Relaxed point defects in CdBe3Se4 (I-42m)

Each is one defect in a periodic cell, named by the atoms that it adds and removes. Nearby atoms may have rearranged, and its site needn't be the most stable one. Unless it was free, the lattice is the bulk crystal's, which may come from another functional.

One Cd vacancy (Be24Cd7Se32, net moment 1.7 μB), relaxed in r2SCAN+rVV10:
63
Lattice="-10.8285 0 0 0 -10.8285 0 16.2428 16.2428 10.6386" pbc="T T T"
Be -2.667 -8.161 0.028
Cd -5.414 -5.414 0
Cd 0 -5.414 0
Be -8.161 -2.667 0.028
Cd -5.414 0 0
Se -1.423 -1.423 1.318
Se 1.423 1.423 1.318
Se -6.945 -6.945 1.449
Se -3.883 -3.883 1.449
Se -1.504 -6.916 1.463
Se 1.504 -3.913 1.463
Se -6.916 -1.504 1.463
Se -3.913 1.504 1.463
Be -0.017 -2.65 2.595
Be -2.65 -0.017 2.595
Be 2.65 0.017 2.595
Be 0.017 2.65 2.595
Be -2.695 -5.406 2.663
Be 2.695 -5.423 2.663
Be -5.406 -2.695 2.663
Be -5.423 2.695 2.663
Se -1.194 -4.185 3.855
Se 4.218 -4.218 3.86
Se -4.185 -1.194 3.855
Se 1.195 -1.195 3.853
Se -1.195 1.195 3.853
Se 4.185 1.194 3.855
Se -4.218 4.218 3.86
Se 1.194 4.185 3.855
Cd 2.702 -2.702 5.303
Be 0 0 5.31
Be 5.414 0 5.319
Cd -2.702 2.702 5.303
Cd 2.713 2.713 5.336
Be 0 5.414 5.319
Be 5.414 5.414 5.328
Cd 8.116 8.116 5.336
Se 1.197 1.197 6.778
Se 6.608 1.229 6.783
Se 4.219 4.219 6.785
Se 9.6 4.22 6.783
Se 1.229 6.608 6.783
Se 6.61 6.61 6.785
Se 4.22 9.6 6.783
Se 9.632 9.632 6.778
Be 10.82 2.719 7.976
Be 5.432 2.765 8.044
Be 2.765 5.432 8.044
Be 8.064 5.397 8.044
Be 5.397 8.064 8.044
Be 10.837 8.109 7.976
Be 2.719 10.82 7.976
Be 8.109 10.837 7.976
Se 12.33 3.91 9.176
Se 9.327 6.919 9.176
Se 6.919 9.327 9.176
Se 12.36 9.297 9.19
Se 3.91 12.33 9.176
Se 9.297 12.36 9.19
Se 6.837 3.991 9.321
Se 3.991 6.837 9.321
Be 8.081 8.081 10.611
Be 13.576 13.576 10.611
